Relaxed surfaces of Zr9N8In2 (P-3m1)

Miller indices refer to the conventional cell with roughly a = 3.2 Å, c = 29.0 Å. A slab's termination, or an adsorbate's site, needn't be the most stable one. Unless it was free, the lattice is the bulk crystal's, which may come from another functional.

A (0001) slab (2 In, 8 N and 9 Zr atoms), relaxed in r2SCAN with the first 13 atoms held:
19
Lattice="3.2345 0 0 -1.6172 2.8011 0 0 0 41.3344" pbc="T T F"
Zr 0 1.867 12.604
N 0 0 13.918
Zr 1.617 0.934 15.332
N 0 0 16.733
Zr 0 1.867 17.994
N 1.617 0.934 19.312
Zr 0 0 20.667
N 0 1.867 22.022
Zr 1.617 0.934 23.34
N 0 0 24.602
Zr 0 1.867 26.002
N 0 0 27.417
Zr 1.617 0.934 28.73
In 0 1.867 7.475
Zr 0 0 9.991
N 1.617 0.934 11.327
N 0 1.867 30.007
Zr 0 0 31.344
In 1.617 0.934 33.859

A (10-10) slab (8 In, 32 N and 36 Zr atoms), relaxed in r2SCAN with the first 48 atoms held:
76
Lattice="3.2345 0 0 0 29.0085 0 0 0 30.873" pbc="T T F"
N 1.617 1.355 12.169
N 1.617 9.342 12.169
In 1.617 15.841 12.169
Zr 1.617 20.946 12.169
Zr 1.617 26.335 12.169
Zr 0 2.673 13.102
Zr 0 8.063 13.102
In 0 13.167 13.102
N 0 19.667 13.102
Zr 0 23.674 13.102
N 0 27.654 13.102
Zr 1.617 0 14.036
N 1.617 3.935 14.036
N 1.617 6.75 14.036
Zr 1.617 10.657 14.036
Zr 1.617 18.352 14.036
N 1.617 22.259 14.036
N 1.617 25.074 14.036
N 0 1.355 14.97
Zr 0 5.335 14.97
N 0 9.342 14.97
In 0 15.841 14.97
Zr 0 20.946 14.97
Zr 0 26.335 14.97
Zr 1.617 2.673 15.903
Zr 1.617 8.063 15.903
In 1.617 13.167 15.903
N 1.617 19.667 15.903
Zr 1.617 23.674 15.903
N 1.617 27.654 15.903
Zr 0 0 16.837
N 0 3.935 16.837
N 0 6.75 16.837
Zr 0 10.657 16.837
Zr 0 18.352 16.837
N 0 22.259 16.837
N 0 25.074 16.837
N 1.617 1.355 17.771
Zr 1.617 5.335 17.771
N 1.617 9.342 17.771
In 1.617 15.841 17.771
Zr 1.617 20.946 17.771
Zr 1.617 26.335 17.771
Zr 0 2.673 18.705
Zr 0 8.063 18.705
In 0 13.167 18.705
N 0 19.667 18.705
N 0 27.654 18.705
Zr 0 23.705 7.779
N 1.617 22.289 8.439
N 1.617 25.132 8.439
Zr 0 21.049 9.448
Zr 0 26.348 9.464
N 1.617 19.654 10.212
Zr 1.617 23.696 10.341
N 1.617 27.724 10.279
In 1.617 13.135 10.528
Zr 0 18.476 11.2
N 0 22.269 11.226
N 0 25.092 11.215
Zr 0 28.95 11.346
Zr 0 10.589 11.369
Zr 1.617 0.058 19.527
Zr 1.617 18.42 19.504
N 1.617 6.74 19.647
N 1.617 3.917 19.658
Zr 1.617 10.532 19.673
In 0 15.873 20.345
Zr 0 5.312 20.532
N 0 1.285 20.594
N 0 9.355 20.661
Zr 1.617 2.66 21.409
Zr 1.617 7.96 21.425
N 0 3.877 22.434
N 0 6.719 22.434
Zr 1.617 5.303 23.094

A (01-12) slab (8 In, 32 N and 36 Zr atoms), relaxed in r2SCAN with the first 34 atoms held:
76
Lattice="3.2345 0 0 0 29.5445 0 0 0 28.5618" pbc="T T F"
N 0 9.88 12.051
N 1.617 4.394 12.16
In 1.617 13.814 12.243
Zr 0 19.081 12.176
N 0 28.568 12.246
Zr 1.617 21.805 12.601
Zr 0 5.946 12.811
Zr 1.617 0.531 12.906
Zr 0 24.66 13.001
Zr 1.617 8.802 13.21
N 0 2.038 13.566
Zr 0 11.526 13.635
In 1.617 16.793 13.569
N 1.617 26.212 13.652
N 0 20.726 13.76
Zr 1.617 3.51 14.232
N 1.617 23.449 14.186
Zr 0 27.628 14.329
N 0 7.689 14.376
N 1.617 10.412 14.801
N 0 4.926 14.91
Zr 1.617 19.612 14.927
In 0 14.345 14.993
N 1.617 29.1 14.996
Zr 0 22.336 15.351
Zr 1.617 6.478 15.561
Zr 0 1.062 15.656
Zr 1.617 25.192 15.751
Zr 0 9.333 15.961
N 1.617 2.57 16.316
In 0 17.324 16.319
Zr 1.617 12.057 16.386
N 0 26.744 16.402
N 1.617 21.258 16.511
Zr 0 23.676 7.792
N 1.617 25.197 8.174
Zr 0 10.407 8.358
N 1.617 22.391 8.717
Zr 0 26.587 8.948
N 1.617 9.255 9.256
In 0 13.374 9.375
N 1.617 28.101 9.477
Zr 0 21.358 9.93
Zr 1.617 24.154 10.301
Zr 0 29.525 10.274
Zr 0 8.336 10.546
In 0 16.143 10.716
N 1.617 1.536 10.772
Zr 1.617 11.018 10.848
N 0 25.712 10.9
N 1.617 20.188 10.995
N 0 22.902 11.429
Zr 0 2.904 11.578
Zr 1.617 27.152 11.623
N 1.617 7.207 11.679
Zr 0 3.986 16.939
N 0 23.931 16.883
Zr 1.617 28.234 16.984
N 1.617 8.236 17.133
N 0 10.95 17.567
N 1.617 5.426 17.662
Zr 0 20.12 17.714
N 0 0.057 17.789
In 1.617 14.995 17.846
Zr 1.617 22.802 18.016
Zr 1.617 1.613 18.288
Zr 0 6.984 18.26
Zr 1.617 9.78 18.632
N 0 3.037 19.085
In 1.617 17.764 19.186
N 0 21.883 19.306
Zr 1.617 4.551 19.614
N 0 8.747 19.845
Zr 1.617 20.731 20.204
N 0 5.941 20.388
Zr 1.617 7.462 20.77

A (01-11) slab (8 In, 32 N and 36 Zr atoms), relaxed in r2SCAN with the first 44 atoms held:
76
Lattice="3.2345 0 0 -1.6172 29.1435 0 0 0 29.774" pbc="T T F"
Zr 0 18.805 11.729
Zr 1.617 8.474 11.789
Zr 1.617 26.842 11.891
Zr 1.617 3.11 12.307
Zr 1.617 21.477 12.409
Zr 0 11.146 12.469
N 0 28.244 12.694
N 0 7.257 12.844
In 1.617 16.396 12.9
N 0 4.455 13.115
Zr 0 24.282 13.076
Zr 0 0.538 13.493
N 1.617 9.927 13.524
N 0 20.294 13.461
Zr 1.617 5.938 13.91
N 1.617 25.765 13.871
In 0 13.824 14.086
N 1.617 22.964 14.142
N 1.617 1.977 14.292
Zr 1.617 19.074 14.517
Zr 0 8.744 14.577
Zr 0 27.111 14.679
Zr 0 3.379 15.095
Zr 0 21.746 15.197
Zr 1.617 11.415 15.257
N 1.617 28.513 15.482
N 1.617 7.526 15.632
In 0 16.665 15.688
N 1.617 4.724 15.903
Zr 1.617 24.551 15.864
N 1.617 20.563 16.25
Zr 1.617 0.808 16.281
N 0 10.196 16.313
Zr 0 6.208 16.698
N 0 26.035 16.659
In 1.617 14.093 16.874
N 0 23.233 16.93
N 0 2.246 17.08
Zr 0 19.343 17.305
Zr 1.617 9.013 17.365
Zr 1.617 27.38 17.467
Zr 1.617 3.648 17.883
Zr 0 11.685 18.045
Zr 1.617 22.015 17.985
Zr 0 23.762 7.79
N 1.617 25.25 8.304
N 1.617 22.407 8.593
Zr 0 26.572 9.199
Zr 0 21.261 9.715
Zr 1.617 10.832 9.911
N 1.617 28.027 9.878
Zr 1.617 24.013 10.331
N 1.617 19.951 10.627
N 0 9.566 10.657
Zr 1.617 0.233 10.816
N 0 25.502 11.063
In 1.617 13.677 11.254
N 0 22.674 11.347
N 0 1.754 11.44
In 1.617 16.904 18.338
N 0 28.734 18.335
N 0 7.818 18.433
N 0 4.984 18.713
Zr 0 1.109 18.955
N 1.617 10.465 19.115
N 0 20.945 19.118
Zr 1.617 6.467 19.445
In 0 14.403 19.777
N 1.617 2.459 19.892
Zr 1.617 19.706 19.948
Zr 0 9.211 20.071
Zr 0 3.913 20.576
In 0 17.247 20.95
N 1.617 8.073 21.186
N 1.617 5.23 21.472
Zr 0 6.711 21.991

A (10-13) slab (8 In, 32 N and 36 Zr atoms), relaxed in r2SCAN with the first 46 atoms held:
76
Lattice="3.2345 0 0 1.6172 30.2012 0 0 0 30.6422" pbc="T T F"
N 3.234 6.375 12.091
N 3.234 19.821 12.098
Zr 1.617 4.887 12.632
Zr 1.617 18.3 12.629
N 3.234 28.125 12.559
N 1.617 25.263 12.702
N 3.234 22.525 12.881
N 3.234 3.365 13.163
N 3.234 16.812 13.17
Zr 1.617 1.747 13.667
Zr 1.617 15.289 13.701
Zr 1.617 29.132 13.823
In 3.234 12.618 13.899
Zr 3.234 26.304 13.976
In 1.617 9.789 14.052
Zr 1.617 23.477 14.129
Zr 3.234 7.119 14.251
Zr 3.234 20.66 14.285
N 1.617 5.595 14.781
N 1.617 19.042 14.788
N 3.234 30.083 15.071
N 1.617 27.346 15.25
Zr 3.234 4.107 15.322
Zr 3.234 17.52 15.32
N 3.234 24.483 15.393
N 1.617 21.745 15.572
N 1.617 2.586 15.854
N 1.617 16.032 15.861
Zr 3.234 0.967 16.357
Zr 3.234 14.509 16.392
Zr 3.234 28.352 16.513
In 1.617 11.838 16.59
In 3.234 9.01 16.743
Zr 1.617 25.525 16.666
Zr 3.234 22.697 16.819
Zr 1.617 6.339 16.941
Zr 1.617 19.881 16.976
N 3.234 4.816 17.472
N 3.234 18.262 17.479
N 1.617 29.304 17.761
N 3.234 26.566 17.94
Zr 1.617 3.328 18.013
Zr 1.617 16.741 18.01
N 1.617 23.704 18.083
N 3.234 1.807 18.544
N 3.234 15.253 18.551
N 3.234 23.95 7.896
Zr 1.617 24.905 8.79
Zr 3.234 22.192 9.051
N 1.617 20.615 9.352
Zr 3.234 19.183 10.035
N 3.234 26.099 10.065
N 1.617 23.308 10.212
N 1.617 17.632 10.415
Zr 3.234 16.168 11.001
In 1.617 13.429 11.066
In 3.234 10.558 11.25
Zr 1.617 27.013 11.385
Zr 3.234 24.287 11.494
Zr 1.617 21.447 11.631
Zr 1.617 7.834 11.702
Zr 1.617 13.793 18.94
Zr 1.617 0.181 19.011
Zr 1.617 27.542 19.148
Zr 3.234 24.815 19.257
In 3.234 11.07 19.392
Zr 3.234 5.46 19.641
In 1.617 8.199 19.576
N 1.617 3.996 20.227
N 3.234 28.52 20.43
Zr 3.234 2.445 20.607
N 1.617 25.73 20.577
N 1.617 1.013 21.29
Zr 1.617 29.637 21.591
Zr 3.234 26.924 21.852
N 1.617 27.879 22.747

A (01-13) slab (8 In, 32 N and 36 Zr atoms), relaxed in r2SCAN with the first 38 atoms held:
76
Lattice="3.2345 0 0 -1.6172 30.2012 0 0 0 29.0021" pbc="T T F"
N 1.617 4.559 12.061
Zr 0 27.893 12.106
N 0 20.969 12.168
In 1.617 17.034 12.335
N 1.617 23.718 12.343
Zr 0 6.163 12.568
N 1.617 29.42 12.636
Zr 1.617 9.044 12.706
Zr 0 11.795 12.881
Zr 1.617 0.779 13.156
Zr 1.617 19.965 13.431
Zr 0 22.716 13.606
N 0 2.34 13.676
Zr 1.617 25.597 13.743
N 0 8.042 13.968
In 0 14.726 13.976
N 1.617 10.791 14.144
Zr 1.617 3.867 14.206
N 0 27.201 14.251
N 0 5.338 14.751
Zr 1.617 28.673 14.796
N 1.617 21.748 14.858
In 0 17.814 15.026
N 0 24.498 15.034
N 1.617 -0.002 15.326
Zr 1.617 6.943 15.259
Zr 0 9.823 15.396
Zr 1.617 12.574 15.572
Zr 0 1.559 15.846
Zr 0 20.744 16.121
Zr 1.617 23.496 16.296
N 1.617 3.12 16.366
Zr 0 26.376 16.434
N 1.617 8.821 16.659
In 1.617 15.505 16.667
N 0 11.571 16.834
Zr 0 4.646 16.896
N 1.617 27.981 16.941
Zr 0 10.157 7.721
In 0 13.164 8.427
Zr 1.617 24.122 8.636
N 1.617 9.141 8.751
N 0 25.672 8.868
Zr 1.617 27.132 9.505
N 0 22.934 9.684
N 0 28.685 9.908
Zr 0 8.339 10.102
Zr 1.617 11.06 10.163
Zr 1.617 30.175 10.584
N 1.617 1.568 10.941
Zr 1.617 22.029 10.992
Zr 0 24.838 11.091
In 1.617 14.025 11.249
N 1.617 7.315 11.33
N 0 10.018 11.443
N 1.617 26.43 11.536
Zr 0 3.015 11.617
Zr 0 29.524 17.385
N 1.617 6.109 17.467
N 0 22.521 17.559
N 1.617 25.224 17.672
In 1.617 18.514 17.753
Zr 0 7.702 17.911
Zr 1.617 10.51 18.01
N 0 0.77 18.061
Zr 1.617 2.365 18.418
Zr 1.617 21.48 18.839
Zr 0 24.201 18.9
N 0 3.854 19.094
N 0 9.605 19.318
Zr 1.617 5.408 19.498
N 0 6.868 20.135
N 1.617 23.398 20.251
Zr 1.617 8.417 20.366
In 0 19.376 20.575
Zr 0 22.382 21.281
